Relaxed structures from a DFT study of AlH2I adsorbed on Al/Co-terminated CoAl(110)

They can include metastable forms and reference structures, such as a clean host or a free molecule. Learned potentials proposed many of the starting structures, and made any amorphous part.

A slab (Al33Co32H2I), relaxed in rev-vdW-DF2 with the first 32 atoms held:
68
Lattice="9.8332 0 0 -3.2777 9.2708 0 0 0 22.5" pbc="T T F"
Al 0 0 6
Co 2.458 0 6
Al 4.917 0 6
Co 7.375 0 6
Co -0.819 2.318 6
Al 1.639 2.318 6
Co 4.097 2.318 6
Al 6.555 2.318 6
Al -1.639 4.635 6
Co 0.819 4.635 6
Al 3.278 4.635 6
Co 5.736 4.635 6
Co -2.458 6.953 6
Al 0 6.953 6
Co 2.458 6.953 6
Al 4.917 6.953 6
Co 0.819 1.159 8.007
Al 3.278 1.159 8.007
Co 5.736 1.159 8.007
Al 8.194 1.159 8.007
Al 0 3.477 8.007
Co 2.458 3.477 8.007
Al 4.917 3.477 8.007
Co 7.375 3.477 8.007
Co -0.819 5.794 8.007
Al 1.639 5.794 8.007
Co 4.097 5.794 8.007
Al 6.555 5.794 8.007
Al -1.639 8.112 8.007
Co 0.819 8.112 8.007
Al 3.278 8.112 8.007
Co 5.736 8.112 8.007
Co 2.438 0.011 10.008
Co -0.803 2.303 10.008
Al 1.639 2.318 10.032
Co 4.08 2.333 10.008
Al 6.555 2.318 10.006
Co 0.839 4.625 10.007
Al 3.283 4.643 10.026
Co 5.729 4.637 9.997
Al 8.186 4.641 10.009
Co 2.463 6.947 9.997
Al 0 6.953 10.006
Al 4.917 6.953 10.026
Co 7.371 6.959 9.997
Al 1.647 9.265 10.009
Co 4.105 9.269 9.997
Al 6.55 9.264 10.025
Co 5.761 1.157 11.929
Co 7.352 3.477 11.928
Co -0.828 5.816 11.929
Co 0.829 8.089 11.929
Al 3.348 1.11 12.046
Al -0.068 3.525 12.046
Co 4.1 5.796 11.955
Co 5.735 8.11 11.956
Co 0.808 1.141 12.075
Al 8.178 1.179 12.122
Co 2.471 3.493 12.076
Al 4.934 3.456 12.123
Al 1.615 5.803 12.122
Al 6.561 5.791 12.146
Al -1.614 8.102 12.123
Al 3.274 8.115 12.146
H 0.474 0.705 13.504
H 2.765 3.948 13.508
Al 1.644 2.312 13.896
I 1.636 2.315 16.37

A slab (Al33Co32H2I), relaxed in rev-vdW-DF2 with the first 32 atoms held:
68
Lattice="9.8332 0 0 -3.2777 9.2708 0 0 0 22.5" pbc="T T F"
Al 0 0 6
Co 2.458 0 6
Al 4.917 0 6
Co 7.375 0 6
Co -0.819 2.318 6
Al 1.639 2.318 6
Co 4.097 2.318 6
Al 6.555 2.318 6
Al -1.639 4.635 6
Co 0.819 4.635 6
Al 3.278 4.635 6
Co 5.736 4.635 6
Co -2.458 6.953 6
Al 0 6.953 6
Co 2.458 6.953 6
Al 4.917 6.953 6
Co 0.819 1.159 8.007
Al 3.278 1.159 8.007
Co 5.736 1.159 8.007
Al 8.194 1.159 8.007
Al 0 3.477 8.007
Co 2.458 3.477 8.007
Al 4.917 3.477 8.007
Co 7.375 3.477 8.007
Co -0.819 5.794 8.007
Al 1.639 5.794 8.007
Co 4.097 5.794 8.007
Al 6.555 5.794 8.007
Al -1.639 8.112 8.007
Co 0.819 8.112 8.007
Al 3.278 8.112 8.007
Co 5.736 8.112 8.007
Co 2.445 0.008 10.011
Al 4.922 -0.001 10.004
Co -0.808 2.308 10.011
Al 1.633 2.309 10.038
Co 4.08 2.328 10.001
Al 6.547 2.323 9.997
Al -1.641 4.64 10.004
Co 0.835 4.622 10.001
Al 3.279 4.637 10.048
Co 5.729 4.645 9.998
Al 0.008 6.947 9.997
Co 2.47 6.95 9.998
Al 4.915 6.952 9.997
Co 7.359 6.964 10.003
Co 4.113 9.26 10.004
Al 0.005 0.007 10.054
Co 5.733 1.187 11.917
Co 7.347 3.475 11.924
Co -0.791 5.8 11.916
Co 0.828 8.085 11.924
Co 2.425 3.428 12.011
Co 4.15 5.868 11.973
Co 5.715 8.082 12.042
Co 0.812 1.147 12.137
Al 3.35 1.101 12.075
Al 8.137 1.187 12.073
Al -0.079 3.525 12.075
Al 4.91 3.493 12.121
Al 1.656 5.794 12.121
Al 6.619 5.768 12.114
Al -1.593 8.067 12.073
Al 3.232 8.163 12.114
H 4.936 7.006 13.008
Al 6.437 9.101 13.961
I 1.723 2.441 14.297
H 6.406 9.059 15.549
